Relaxed point defects in Ag3PSe4 (Pmn21)

Each is one defect in a periodic cell, named by the atoms that it adds and removes. Nearby atoms may have rearranged, and its site needn't be the most stable one. Unless it was free, the lattice is the bulk crystal's, which may come from another functional.

One Se vacancy (Ag18P6Se23, charge +2), loosely relaxed in r2SCAN:
47
Lattice="0 7.3431 -6.6739 7.9589 0 -6.6739 -7.9589 -7.3431 -6.6739" pbc="T T T"
Ag 1.715 1.598 -17.297
P -0.047 -1.525 -16.965
Se -0.101 0.436 -15.905
Ag -2.486 -2.014 -13.998
Ag 5.772 5.189 -13.793
Ag 2.142 -2.047 -13.673
P 4.029 1.441 -13.638
P -3.936 1.492 -13.627
Se -2.099 -4.608 -13.103
Ag 0.03 1.26 -13.07
Ag 0.018 -6.223 -13.023
Se 2.233 2.645 -12.975
Se -2.153 2.708 -13.026
Se 4.016 -0.555 -12.651
Se -0.202 -1.323 -12.6
Ag 2.636 5.219 -12.582
Se -3.886 -0.439 -12.519
Ag -1.622 -5.353 -10.632
Ag 1.47 1.893 -10.503
Ag -1.738 2.136 -10.534
Ag 6.356 2.082 -10.507
P -0.34 -1.374 -10.423
Ag 4.774 -0.405 -10.088
Se 6.05 4.711 -9.781
Se -1.915 -2.716 -9.715
Se -1.917 4.731 -9.664
Ag 3.749 6.147 -9.725
Ag -4.168 -1.284 -9.564
Se 1.672 4.572 -9.551
Se -6.294 -2.752 -9.481
Se -3.958 -5.941 -9.166
Se -0.265 0.456 -9.224
Se -3.963 1.302 -9.204
Se 3.815 1.732 -9.144
Ag -2.225 -2.023 -7.24
Ag 2.45 5.283 -7.097
P 4.023 1.558 -6.922
Se -2.102 2.562 -6.38
Se -5.744 -4.707 -6.227
Ag 0.157 1.153 -6.217
Se 2.268 2.693 -6.127
Se 0.049 -1.456 -5.821
Se 4.43 -0.342 -5.843
Se 0.104 5.859 -5.836
Ag 1.629 1.957 -3.682
P -0.063 -1.534 -3.58
Se -0.105 0.427 -2.514

One Se vacancy (Ag18P6Se23, charge -2), loosely relaxed in r2SCAN:
47
Lattice="0 7.3431 -6.6739 7.9589 0 -6.6739 -7.9589 -7.3431 -6.6739" pbc="T T T"
P -0.025 -1.4 -16.768
Ag 1.35 1.847 -16.524
Ag 0.026 1.145 -14.209
Ag -2.287 -2.217 -13.81
Ag 2.36 -2.147 -13.795
Ag 5.797 5.265 -13.715
P -3.972 1.501 -13.583
P 3.981 1.487 -13.639
Se -2.096 2.629 -13.106
Se 2.194 2.614 -12.955
Se -2.267 -4.719 -12.729
Se 0.034 -1.183 -12.665
Se -3.872 -0.485 -12.574
Se 4.055 -0.488 -12.62
Ag -0.014 -6.114 -12.253
Ag -1.689 2.242 -10.583
Ag 6.492 2.071 -10.539
P -0.06 -1.272 -10.43
Ag 1.848 2.103 -10.376
Se -1.861 -2.466 -9.874
Ag -1.354 -5.413 -9.825
Ag 3.776 -1.077 -9.766
Se 1.666 -2.554 -9.727
Ag -4.211 -1.162 -9.741
Se 6.123 4.621 -9.669
Se -6.231 -2.795 -9.57
Se -1.906 4.813 -9.644
Ag 3.954 6.117 -9.599
Se 1.733 4.684 -9.545
Se -0.074 0.666 -9.33
Se -4.056 1.457 -9.186
Se -3.935 -5.947 -9.15
Se 4.137 1.442 -9.149
Ag -2.348 -2.05 -7.342
Ag 2.401 -2.114 -7.212
Ag 2.332 5.272 -7.003
P 4.029 1.484 -6.915
Ag -0.001 1.016 -6.422
Se -2.135 2.614 -6.353
Se 2.13 2.585 -6.361
Se -5.659 -4.729 -6.028
Se 3.996 -0.501 -5.905
Se 0.003 -1.55 -5.846
Se 0.041 5.935 -5.732
Ag 1.649 1.98 -3.868
P -0.041 -1.487 -3.609
Se 0.025 0.444 -2.534

One Se vacancy (Ag18P6Se23, charge +1, atomic moments summing to 0.7 μB), loosely relaxed in r2SCAN:
47
Lattice="0 7.3431 -6.6739 7.9589 0 -6.6739 -7.9589 -7.3431 -6.6739" pbc="T T T"
Ag 1.649 1.599 -17.277
P -0.056 -1.524 -16.967
Se -0.149 0.42 -15.882
Ag -2.449 -2.054 -13.971
Ag 5.798 5.172 -13.806
Ag 2.071 -2.055 -13.693
P 4.016 1.447 -13.646
P -3.964 1.509 -13.627
Se -2.079 -4.607 -13.074
Ag 0.022 -6.222 -13.005
Ag 0.011 1.28 -12.984
Se -2.189 2.734 -13.035
Se 2.24 2.657 -12.927
Se 3.998 -0.565 -12.697
Se -0.174 -1.298 -12.574
Se -3.86 -0.422 -12.526
Ag 2.622 5.246 -12.508
Ag -1.6 -5.27 -10.556
Ag -1.703 2.059 -10.568
Ag 1.444 1.899 -10.468
Ag 6.343 2.062 -10.53
P -0.11 -1.52 -10.346
Ag 4.759 -0.402 -10.182
Se -1.929 -2.697 -9.757
Se 6.052 4.688 -9.791
Se -1.939 4.728 -9.678
Ag 3.768 6.13 -9.695
Ag -4.128 -1.223 -9.647
Se -6.267 -2.713 -9.532
Se 1.658 4.581 -9.521
Se -3.987 -5.955 -9.166
Se -0.245 0.423 -9.213
Se -4.017 1.38 -9.203
Se 3.829 1.716 -9.133
Ag -2.245 -2.021 -7.293
Ag 2.499 5.274 -7.078
P 4.052 1.566 -6.912
Se -2.104 2.565 -6.396
Ag 0.145 1.125 -6.326
Se -5.771 -4.691 -6.212
Se 2.258 2.664 -6.148
Se 0.034 -1.467 -5.808
Se 4.439 -0.355 -5.85
Se 0.113 5.86 -5.844
Ag 1.591 2.006 -3.69
P -0.082 -1.537 -3.571
Se -0.104 0.433 -2.519

One Se vacancy (Ag18P6Se23, charge -1, atomic moments summing to 0.6 μB), loosely relaxed in r2SCAN:
47
Lattice="0 7.3431 -6.6739 7.9589 0 -6.6739 -7.9589 -7.3431 -6.6739" pbc="T T T"
Ag 1.383 2.07 -16.961
P -0.03 -1.317 -16.904
Ag -2.299 -2.223 -13.851
Ag 2.404 -2.183 -13.76
Ag 5.714 5.318 -13.808
P -3.884 1.458 -13.669
P 3.955 1.478 -13.641
Se -2.083 2.659 -13.076
Se -2.1 -4.791 -12.964
Ag 0.073 1.178 -12.894
Se 2.207 2.688 -12.921
Ag 0.076 -6.372 -12.622
Se -3.789 -0.485 -12.589
Se 3.983 -0.468 -12.577
Se 0.036 -1.405 -12.54
Ag -1.818 2.147 -10.513
Ag 6.41 2.147 -10.536
Ag 1.682 2.043 -10.394
Ag -1.426 -5.26 -10.316
P -0.104 -1.404 -10.302
Ag -4.22 -1.106 -9.781
Se -1.934 -2.534 -9.73
Ag 3.819 -1.158 -9.697
Se 6.145 4.704 -9.699
Se -1.889 4.789 -9.685
Ag 3.92 6.044 -9.656
Se -6.257 -2.671 -9.554
Se 1.652 -2.614 -9.557
Se 1.699 4.675 -9.568
Se -0.152 0.568 -9.266
Se -3.789 -6.037 -9.219
Se 4.038 1.426 -9.198
Se -4.155 1.476 -9.204
Ag -2.342 -2.047 -7.179
Ag 2.373 -2.003 -7.095
Ag 2.426 5.314 -7.078
P 4.037 1.483 -6.962
Ag 0.065 1.168 -6.371
Se -2.173 2.631 -6.399
Se -5.693 -4.81 -6.275
Se 2.243 2.656 -6.275
Se 4.056 -0.466 -5.884
Se -0.006 -1.432 -5.849
Se 0.064 5.704 -5.844
Ag 1.77 2.058 -3.734
P -0.043 -1.442 -3.611
Se -0.005 0.507 -2.572

One Ag vacancy (Ag17P6Se24, charge -1), relaxed in r2SCAN:
47
Lattice="0 7.3431 -6.6739 7.9589 0 -6.6739 -7.9589 -7.3431 -6.6739" pbc="T T T"
P -0.038 -1.406 -16.957
Se 0.219 0.645 -16.246
Ag 5.611 5.246 -13.831
Ag 2.488 -2.193 -13.681
Ag -2.222 -2.131 -13.741
Ag 0.093 0.984 -13.589
P -3.943 1.49 -13.564
P 3.968 1.453 -13.631
Ag 0.21 -6.229 -13.068
Se -2.06 -4.758 -12.959
Se -2.05 2.544 -13.005
Se 2.184 2.587 -12.873
Se -3.877 -0.502 -12.557
Se 0.091 -1.436 -12.488
Se 4.108 -0.487 -12.545
Ag 6.404 2.192 -10.542
Ag -1.786 -5.229 -10.365
Ag 1.806 2.013 -10.358
Ag -1.979 2.077 -10.408
P -0.022 -1.406 -10.257
Se -1.884 -2.534 -9.695
Ag -4.137 -1.148 -9.697
Ag 3.743 -1.14 -9.696
Se -1.929 4.772 -9.708
Ag 3.816 6.179 -9.682
Se 1.659 -2.696 -9.552
Se 6.089 4.805 -9.645
Se -6.29 -2.663 -9.508
Se 1.67 4.666 -9.539
Se -0.11 0.594 -9.293
Se -4.036 -5.915 -9.128
Se 4.093 1.431 -9.139
Se -4.229 1.454 -9.143
Ag -2.311 -2.196 -7.124
Ag 2.384 -2.099 -7.091
Ag 2.395 5.31 -7.082
P 4.067 1.477 -6.91
Ag 0.081 1.156 -6.423
Se -2.156 2.631 -6.384
Se 2.268 2.666 -6.258
Se -5.625 -4.719 -6.023
Se 4.036 -0.482 -5.861
Se 0.027 -1.429 -5.832
Se -0.003 5.838 -5.85
Ag 1.553 2.103 -3.783
P -0.075 -1.466 -3.609
Se -0.078 0.496 -2.548

One P vacancy (Ag18P5Se24, charge -5), loosely relaxed in r2SCAN:
47
Lattice="0 7.3431 -6.6739 7.9589 0 -6.6739 -7.9589 -7.3431 -6.6739" pbc="T T T"
P -0.064 -1.451 -17.16
Ag 1.566 2.333 -16.93
Se -0.112 0.472 -16.078
Ag -1.998 -1.867 -14.109
Ag 2.257 -1.947 -14.078
Ag 5.543 5.111 -13.776
P 3.984 1.394 -13.546
P -3.875 1.468 -13.543
Se -2.211 -4.579 -13.076
Se -2.011 2.462 -12.94
Ag 0.098 -5.843 -12.765
Se 0.109 -1.933 -12.701
Se 2.281 2.51 -12.685
Se -3.756 -0.551 -12.598
Se 4.03 -0.582 -12.52
Ag 0.285 0.621 -12.226
Ag -1.65 -5.032 -10.402
Ag 6.149 1.998 -10.396
Ag -1.571 2.316 -10.138
Se -6.157 -2.565 -9.959
Ag 1.37 2.188 -9.954
Se 6.053 4.695 -9.961
Se -1.837 -2.613 -9.672
Ag 3.668 -1.324 -9.689
Ag -3.902 -1.199 -9.655
Se 1.735 4.758 -9.568
Se -0.206 0.246 -9.544
Ag 3.927 6.125 -9.478
Se 1.553 -2.599 -9.374
Se 3.874 1.328 -9.152
Se -3.963 -6.002 -9.123
Se -4.041 1.371 -9.088
Ag -2.597 -2.331 -7.267
Ag 0.094 1.47 -7.337
Ag 2.534 -2.209 -7.072
Ag 2.394 5.246 -6.995
P 4.029 1.457 -6.932
Se -2.115 2.543 -6.263
Se -5.594 -4.546 -6.2
Se 2.199 2.596 -6.214
Se -0.036 6.146 -6.029
Se 0.051 -1.274 -5.868
Se 4.059 -0.456 -5.788
P -0.034 -1.383 -3.711
Ag 1.718 2.111 -3.646
Se -1.908 -2.455 -3.039
Se -0.033 0.531 -2.555

One P vacancy (Ag18P5Se24, charge -4, atomic moments summing to 0.7 μB), loosely relaxed in r2SCAN:
47
Lattice="0 7.3431 -6.6739 7.9589 0 -6.6739 -7.9589 -7.3431 -6.6739" pbc="T T T"
P -0.102 -1.417 -17.116
Ag 1.614 2.28 -17.02
Se -0.109 0.516 -16.053
Ag -1.987 -1.742 -14.056
Ag 2.099 -1.776 -14.04
Ag 5.478 5.105 -13.794
P 3.979 1.397 -13.566
P -3.949 1.544 -13.515
Se -2.275 -4.563 -13.103
Ag -0.014 -5.955 -12.967
Se 2.189 2.441 -12.778
Se -2.129 2.53 -12.796
Se -3.802 -0.518 -12.651
Se 0.018 -2.248 -12.594
Se 3.997 -0.595 -12.558
Ag 0.859 0.166 -12.124
Ag -1.449 -4.855 -10.533
Ag 6.065 2.044 -10.363
Ag -1.556 2.202 -10.06
Ag 1.343 2.223 -10.021
Se -6.237 -2.59 -9.86
Se 6.021 4.768 -9.883
Ag 3.795 -1.399 -9.669
Ag -4.038 -1.228 -9.673
Se -1.799 4.825 -9.683
Se -1.853 -2.452 -9.562
Se -0.147 0.111 -9.604
Se 1.81 4.828 -9.585
Ag 3.923 6.365 -9.589
Se 1.652 -2.653 -9.427
Se 3.807 1.287 -9.151
Se -3.805 -5.779 -9.11
Se -3.995 1.369 -9.109
Ag 0.039 1.457 -7.441
Ag -2.31 -2.305 -7.056
Ag 2.474 -2.187 -7.085
Ag 2.321 5.263 -6.977
P 3.952 1.453 -6.932
Se -5.774 -4.556 -6.286
Se -2.138 2.537 -6.257
Se 2.108 2.586 -6.243
Se -0.087 6.082 -5.99
Se 0.059 -1.263 -5.864
Se 4.012 -0.467 -5.801
P 0.009 -1.359 -3.689
Ag 1.855 2.042 -3.653
Se -0.036 0.586 -2.589

One interstitial Se atom (Ag18P6Se25, charge -2), loosely relaxed in r2SCAN:
49
Lattice="0 7.3431 -6.6739 7.9589 0 -6.6739 -7.9589 -7.3431 -6.6739" pbc="T T T"
P 0.04 -1.486 -17.169
Ag 1.744 2.252 -17.038
Se 0.011 0.506 -16.172
Ag -2.451 -2.148 -14.192
Se 0.101 -1.287 -13.775
Ag 5.621 5.218 -13.732
P -3.769 1.453 -13.555
P 3.924 1.45 -13.506
Ag 0.08 -6.167 -13.183
Se -2.172 -4.69 -13.071
Se -1.983 2.634 -12.869
Se 2.096 2.563 -12.855
Se 5.696 2.636 -12.86
Se -3.649 -0.542 -12.525
Se 3.945 -0.5 -12.446
Ag -0.009 0.862 -12.42
Se 0.087 -3.07 -12.199
Ag -1.567 -4.974 -10.478
Ag 6.279 2.038 -10.363
Ag 1.549 2.014 -10.294
Ag -1.541 2.071 -10.309
P -0.024 -1.246 -10.243
Se 6.093 4.743 -10.045
Se -6.104 -2.696 -9.933
Ag -4.028 -1.071 -9.777
Ag 3.843 6.217 -9.683
Ag 3.845 -1.304 -9.552
Se -1.837 4.732 -9.58
Se -1.835 -2.459 -9.458
Se 1.769 4.663 -9.496
Se 1.656 -2.583 -9.305
Se 3.949 1.314 -9.205
Se -3.741 -5.93 -9.135
Se -3.98 1.478 -9.064
Se -0.057 0.608 -8.798
Ag -5.252 -2.177 -7.383
Ag -2.303 -2.06 -6.951
P 3.962 1.442 -6.976
Ag 2.568 5.28 -7.027
Ag 2.446 -2.147 -6.884
Se -5.633 -4.691 -6.26
Se 2.205 2.631 -6.253
Ag -0.016 1.197 -6.163
Se 0.101 5.927 -6.035
Se 4.061 -0.467 -5.819
Se 0.05 -1.45 -5.719
Ag 1.898 1.925 -3.73
P -0.008 -1.499 -3.516
Se 0.049 0.507 -2.548

One interstitial Se atom (Ag18P6Se25, charge -1, atomic moments summing to 0.7 μB), loosely relaxed in r2SCAN:
49
Lattice="0 7.3431 -6.6739 7.9589 0 -6.6739 -7.9589 -7.3431 -6.6739" pbc="T T T"
P 0.029 -1.469 -17.134
Ag 1.741 2.27 -17.035
Se -0.009 0.525 -16.156
Ag -2.492 -2.23 -14.18
Se 0.049 -1.329 -13.754
Ag 5.617 5.209 -13.735
P -3.737 1.445 -13.578
P 3.908 1.437 -13.524
Ag 0.11 -6.232 -13.184
Se -2.148 -4.753 -13.085
Se -1.961 2.625 -12.908
Se 2.091 2.562 -12.865
Se 5.682 2.61 -12.857
Se -3.62 -0.554 -12.561
Se 3.896 -0.529 -12.465
Ag 0.026 0.861 -12.437
Se 0.099 -3.051 -12.198
Ag -1.58 -4.944 -10.468
Ag 6.258 2.016 -10.371
Ag 1.559 2.042 -10.3
Ag -1.548 2.082 -10.34
P 0.005 -1.182 -10.208
Se 6.1 4.73 -10.012
Se -6.096 -2.671 -9.878
Ag -3.996 -1.065 -9.8
Ag 3.855 6.218 -9.694
Ag 3.86 -1.288 -9.556
Se -1.835 4.732 -9.58
Se -1.803 -2.431 -9.468
Se 1.775 4.677 -9.504
Se 1.663 -2.558 -9.301
Se 3.941 1.334 -9.179
Se -3.761 -5.92 -9.144
Se -3.982 1.48 -9.079
Se -0.054 0.65 -8.797
Ag -5.297 -2.154 -7.401
Ag -2.308 -2.052 -6.955
P 3.956 1.44 -6.958
Ag 2.54 5.307 -7.043
Ag 2.444 -2.13 -6.869
Se -5.599 -4.769 -6.277
Se 2.215 2.648 -6.242
Ag -0.007 1.2 -6.147
Se 0.097 5.868 -5.998
Se 4.078 -0.463 -5.809
Se 0.043 -1.446 -5.725
Ag 1.868 1.949 -3.725
P -0.011 -1.492 -3.518
Se 0.04 0.51 -2.547

One interstitial Ag atom (Ag19P6Se24, charge +1), relaxed in r2SCAN:
49
Lattice="0 7.3431 -6.6739 7.9589 0 -6.6739 -7.9589 -7.3431 -6.6739" pbc="T T T"
Ag 1.632 1.945 -17.098
P -0.06 -1.492 -16.954
Se -0.117 0.458 -15.88
Ag -2.307 -2.071 -13.888
Ag 2.45 -2.017 -13.753
Ag 5.626 5.261 -13.774
P -3.904 1.418 -13.695
P 4.048 1.531 -13.622
Se -2.065 2.599 -13.146
Se -2.132 -4.663 -13.029
Ag 0.181 1.111 -12.951
Se 2.269 2.697 -12.922
Ag 0.022 -6.165 -12.84
Se -3.87 -0.484 -12.571
Se 0.039 -1.487 -12.506
Se 4.065 -0.404 -12.52
Ag -1.573 2.03 -10.622
Ag -1.649 -5.244 -10.509
Ag 6.357 2.07 -10.509
Ag 1.637 2.017 -10.428
P -0.075 -1.487 -10.284
Se -1.901 -2.609 -9.685
Ag -4.142 -1.159 -9.711
Se 6.077 4.697 -9.724
Ag 3.835 6.112 -9.676
Se 1.68 4.631 -9.559
Se -1.849 4.665 -9.635
Se -6.261 -2.682 -9.54
Se 1.654 -2.716 -9.474
Ag 3.843 -1.186 -9.47
Se -4.01 -5.967 -9.222
Se -0.069 0.463 -9.222
Se -3.934 1.438 -9.185
Se 4 1.418 -9.163
Ag -2.401 -2.073 -7.147
Ag 2.409 5.272 -7.094
Ag 2.423 -2.017 -7.005
P 4.022 1.496 -6.938
Se -2.078 2.649 -6.357
Se -5.693 -4.703 -6.296
Ag 0.104 1.124 -6.339
Se 2.235 2.664 -6.249
Se -0.01 -1.471 -5.852
Se 4.092 -0.433 -5.839
Se 0.055 5.919 -5.831
Ag -4.028 -3.4 -4.561
Ag 1.55 2.037 -3.77
P -0.039 -1.483 -3.633
Se -0.089 0.434 -2.528

Se in place of one Ag atom (Ag17P6Se25, charge +3), loosely relaxed in r2SCAN:
48
Lattice="0 7.3431 -6.6739 7.9589 0 -6.6739 -7.9589 -7.3431 -6.6739" pbc="T T T"
Se 0.02 -0.904 -19.02
Ag 1.846 1.948 -17.102
P -0.02 -1.357 -16.718
Se -0.006 0.632 -15.703
Ag 5.394 5.197 -13.989
Ag 2.572 -1.902 -13.863
Ag -2.15 -1.935 -13.827
P -3.811 1.451 -13.657
P 4.101 1.504 -13.587
Se -1.946 2.538 -13.16
Ag 0.209 0.904 -13.02
Se 2.257 2.636 -13.001
Se -2.433 -4.534 -12.923
Se -3.954 -0.5 -12.608
Se 0.156 -1.644 -12.463
Se 4.174 -0.428 -12.496
Se 0.026 -5.915 -12.443
Ag -1.492 2.024 -10.652
Ag 1.57 1.961 -10.592
Ag -1.782 -5.368 -10.488
Ag 6.346 2.057 -10.417
P -0.026 -1.572 -10.227
Se -1.94 4.638 -9.764
Ag 3.75 6.184 -9.79
Se -1.901 -2.661 -9.729
Ag -4.089 -1.124 -9.702
Se 6.084 4.831 -9.703
Ag 3.817 -1.16 -9.639
Se 1.657 4.597 -9.612
Se -6.254 -2.658 -9.549
Se 1.716 -2.748 -9.478
Se -4.053 -5.9 -9.21
Se -0.037 0.431 -9.233
Se -3.82 1.457 -9.157
Se 3.939 1.469 -9.201
Ag -2.371 -2.096 -7.231
Ag 2.32 5.381 -7.24
Ag 2.368 -2.025 -7.012
P 3.856 1.502 -6.996
Ag -0.007 1.024 -6.438
Se -2.092 2.696 -6.259
Se 2.068 2.656 -6.307
Se -5.404 -4.543 -6.18
Se -0.03 -1.526 -5.854
Se 4.095 -0.43 -5.9
Ag 1.49 1.775 -3.957
P -0.116 -1.539 -3.621
Se -0.083 0.37 -2.483

Se in place of one Ag atom (Ag17P6Se25, charge +1), relaxed in r2SCAN:
48
Lattice="0 7.3431 -6.6739 7.9589 0 -6.6739 -7.9589 -7.3431 -6.6739" pbc="T T T"
P -0.1 -1.658 -16.988
Se 1.74 1.427 -16.88
Se -0.129 0.36 -15.861
Ag 5.655 5.304 -13.864
Ag -2.293 -2.173 -13.786
Ag 2.373 -2.071 -13.67
P -3.895 1.492 -13.62
P 3.973 1.51 -13.541
Ag 0.216 -6.297 -13.159
Se -2.084 2.706 -13.145
Se -2.002 -4.756 -12.987
Ag 0.146 1.283 -12.909
Se 2.276 2.775 -12.891
Se 0.025 -1.307 -12.525
Se -3.775 -0.435 -12.525
Se 4.064 -0.445 -12.535
Ag 6.343 2.114 -10.665
Ag -1.537 2.301 -10.621
Ag -1.754 -5.3 -10.428
P -0.045 -1.37 -10.295
Ag 1.582 2.051 -10.327
Se -1.786 -2.648 -9.702
Ag 3.778 -0.905 -9.733
Se 5.982 4.695 -9.708
Ag 3.728 6.139 -9.708
Se 1.739 -2.482 -9.615
Ag -4.129 -1.501 -9.608
Se 1.595 4.656 -9.454
Se -6.359 -2.816 -9.444
Se -4.008 -5.966 -9.172
Se -0.274 0.582 -9.208
Se -4.002 1.159 -9.167
Se 4.017 1.625 -9.16
Ag -2.301 -1.99 -7.213
Ag 2.356 -1.855 -7.176
Ag 2.521 5.336 -7.04
P 4.084 1.53 -6.925
Se -2.091 2.624 -6.523
Ag 0.168 1.137 -6.355
Se -5.653 -4.677 -6.207
Se 2.308 2.708 -6.216
Se 4.093 -0.435 -5.888
Se 0.025 -1.462 -5.827
Se 0.061 5.799 -5.839
Ag 1.596 1.975 -3.816
P -0.105 -1.467 -3.6
Se -2 -2.511 -3.068
Se -0.142 0.512 -2.579

Se in place of one Ag atom (Ag17P6Se25, charge +2, atomic moments summing to 0.8 μB), loosely relaxed in r2SCAN:
48
Lattice="0 7.3431 -6.6739 7.9589 0 -6.6739 -7.9589 -7.3431 -6.6739" pbc="T T T"
Se 0.061 -0.88 -19.061
Ag 1.767 2.002 -16.961
P -0.014 -1.336 -16.745
Se -0.084 0.576 -15.664
Ag 5.351 5.172 -14.031
Ag -2.194 -1.961 -13.875
Ag 2.579 -1.957 -13.877
P -3.826 1.449 -13.657
P 4.079 1.495 -13.589
Se -1.953 2.534 -13.165
Se -2.397 -4.546 -12.954
Se 2.254 2.631 -12.963
Ag 0.204 0.936 -12.93
Se 0.108 -5.916 -12.553
Se -3.945 -0.509 -12.614
Se 0.132 -1.651 -12.484
Se 4.164 -0.444 -12.514
Ag -1.507 2.038 -10.639
Ag -1.735 -5.282 -10.467
Ag 1.589 1.989 -10.494
Ag 6.352 2.086 -10.442
P -0.039 -1.566 -10.255
Se -1.944 4.642 -9.806
Se 6.107 4.804 -9.759
Ag 3.794 6.155 -9.76
Se -1.912 -2.647 -9.724
Ag 3.803 -1.153 -9.692
Ag -4.109 -1.119 -9.734
Se -6.249 -2.659 -9.591
Se 1.667 4.615 -9.618
Se 1.706 -2.726 -9.475
Se -4.055 -5.926 -9.199
Se -0.072 0.419 -9.243
Se -3.845 1.439 -9.153
Se 3.955 1.46 -9.198
Ag -2.344 -2.141 -7.191
Ag 2.31 5.339 -7.214
Ag 2.4 -2.031 -7.003
P 3.877 1.505 -6.99
Ag -0.027 1.041 -6.414
Se 2.071 2.63 -6.298
Se -2.1 2.693 -6.29
Se -5.381 -4.549 -6.095
Se -0.001 -1.52 -5.876
Se 4.132 -0.432 -5.899
Ag 1.508 1.858 -3.874
P -0.111 -1.535 -3.65
Se -0.115 0.367 -2.521

Se in place of one P atom (Ag18P5Se25, charge +1), relaxed in r2SCAN:
48
Lattice="0 7.3431 -6.6739 7.9589 0 -6.6739 -7.9589 -7.3431 -6.6739" pbc="T T T"
Ag 1.73 1.998 -17.118
P -0.077 -1.462 -16.975
Se -0.09 0.53 -15.995
Ag -2.225 -2.076 -13.89
Ag 2.534 -2.049 -13.762
Ag 5.769 5.351 -13.837
P 3.965 1.437 -13.574
P -3.872 1.456 -13.586
Ag 0.051 0.784 -13.255
Se -2.113 -4.759 -13.118
Ag 0.124 -6.209 -13.024
Se -1.996 2.515 -12.931
Se 2.093 2.466 -12.858
Se 5.669 2.753 -12.934
Se 0.105 -1.762 -12.65
Se -3.838 -0.519 -12.579
Se 4.154 -0.491 -12.503
Ag -1.665 -5.238 -10.623
Ag 6.32 2.123 -10.489
Ag -1.547 2.155 -10.372
Ag 1.569 2.041 -10.303
Se -0.057 -1.422 -10.245
Ag 3.813 6.374 -9.86
Se 6.017 4.804 -9.754
Ag -4.167 -1.161 -9.727
Se -1.876 4.785 -9.696
Se -1.981 -2.666 -9.627
Ag 3.782 -1.189 -9.637
Se 1.74 4.746 -9.634
Se 1.8 -2.804 -9.484
Se -6.309 -2.667 -9.503
Se 3.966 1.393 -9.204
Se -3.934 -5.781 -9.143
Se -3.956 1.419 -9.127
Se -0.109 0.702 -8.854
Ag 2.46 5.315 -7.183
Ag -2.275 -2.263 -7.046
Ag 2.142 -2.243 -6.957
P 3.998 1.435 -6.974
Ag -0.011 1.435 -6.26
Se -5.647 -4.699 -6.241
Se 2.3 2.709 -6.225
Se 3.974 -0.538 -5.973
Se 0.1 5.873 -5.851
Se -0.026 -1.22 -5.818
Ag 1.606 2.064 -3.764
P -0.053 -1.414 -3.598
Se -0.079 0.54 -2.521

Se in place of one P atom (Ag18P5Se25, charge +2, atomic moments summing to 0.8 μB), relaxed in r2SCAN:
48
Lattice="0 7.3431 -6.6739 7.9589 0 -6.6739 -7.9589 -7.3431 -6.6739" pbc="T T T"
Ag 1.768 2.001 -17.181
P -0.075 -1.456 -16.972
Se -0.039 0.556 -16.014
Ag -2.239 -2.088 -13.881
Ag 2.51 -1.981 -13.804
Ag 5.751 5.355 -13.812
P 3.948 1.432 -13.562
P -3.862 1.455 -13.583
Ag 0.041 0.764 -13.276
Se -2.11 -4.777 -13.104
Ag 0.151 -6.218 -13.023
Se -1.988 2.508 -12.913
Se 2.068 2.466 -12.856
Se 5.636 2.76 -12.913
Se 0.103 -1.779 -12.679
Se -3.827 -0.517 -12.562
Se 4.135 -0.496 -12.481
Ag -1.697 -5.248 -10.6
Ag 6.315 2.081 -10.506
Se -0.041 -1.409 -10.258
Ag 1.615 2.063 -10.302
Ag -1.584 2.151 -10.35
Ag 3.839 6.383 -9.879
Ag -4.162 -1.209 -9.714
Se -1.858 4.79 -9.653
Se 6.023 4.815 -9.745
Se -1.954 -2.666 -9.621
Ag 3.8 -1.212 -9.643
Se 1.753 4.772 -9.62
Se 1.788 -2.791 -9.492
Se -6.32 -2.687 -9.502
Se 3.984 1.375 -9.206
Se -3.926 -5.782 -9.14
Se -3.957 1.382 -9.114
Se -0.067 0.774 -8.846
Ag 2.449 5.329 -7.156
Ag -2.312 -2.268 -7.043
Ag 2.09 -2.25 -6.958
P 4 1.422 -6.97
Se -5.64 -4.679 -6.273
Ag -0.034 1.436 -6.265
Se 2.29 2.707 -6.26
Se 3.938 -0.552 -5.975
Se 0.09 5.873 -5.851
Se -0.065 -1.222 -5.806
Ag 1.643 2.049 -3.812
P -0.049 -1.407 -3.583
Se -0.046 0.568 -2.525

Ag in place of one Se atom (Ag19P6Se23, charge +1), loosely relaxed in r2SCAN:
48
Lattice="0 7.3431 -6.6739 7.9589 0 -6.6739 -7.9589 -7.3431 -6.6739" pbc="T T T"
P -0.239 -1.34 -16.864
Ag -1.282 0.505 -15.546
Ag -2.214 -2.095 -13.902
Ag 2.52 -1.957 -13.852
Ag 5.695 5.207 -13.836
P -3.887 1.405 -13.642
P 4.096 1.445 -13.626
Se -1.949 2.519 -13.308
Se -2.062 -4.728 -13.055
Se 2.232 2.581 -13.063
Ag 0.166 -6.182 -13.006
Ag 0.167 0.915 -13.017
Se -3.813 -0.517 -12.563
Se 0.106 -1.624 -12.46
Se 4.08 -0.457 -12.48
Ag -1.547 2.187 -10.711
Ag -2.438 -4.646 -10.504
Ag 2.651 -4.4 -10.47
Ag 1.849 2.038 -10.546
Ag 6.322 2.001 -10.454
P -0.167 -1.405 -10.239
Ag -4.586 -1.049 -9.877
Se 6.006 4.594 -9.741
Se -1.984 4.72 -9.741
Se -2.134 -2.242 -9.603
Ag 3.731 5.786 -9.626
Se -6.502 -2.664 -9.458
Ag 3.593 -1.454 -9.476
Se 1.516 4.508 -9.386
Se 0.002 0.615 -9.341
Se -3.987 -6.247 -9.195
Se 4.035 1.179 -9.153
Se -3.808 1.327 -9.193
Se 1.306 -2.716 -9.125
Ag -2.19 -2.043 -6.997
P 4.073 1.415 -6.94
Ag 2.32 5.29 -6.943
Ag 2.601 -2.125 -6.742
Ag 0.093 1.053 -6.478
Se -5.613 -4.659 -6.324
Se -2.079 2.604 -6.311
Se 2.274 2.624 -6.308
Se 0.115 -1.506 -5.788
Se -0.003 5.962 -5.768
Se 4.243 -0.453 -5.749
Ag 1.472 2.076 -3.905
P -0.09 -1.523 -3.568
Se 0.005 0.438 -2.525
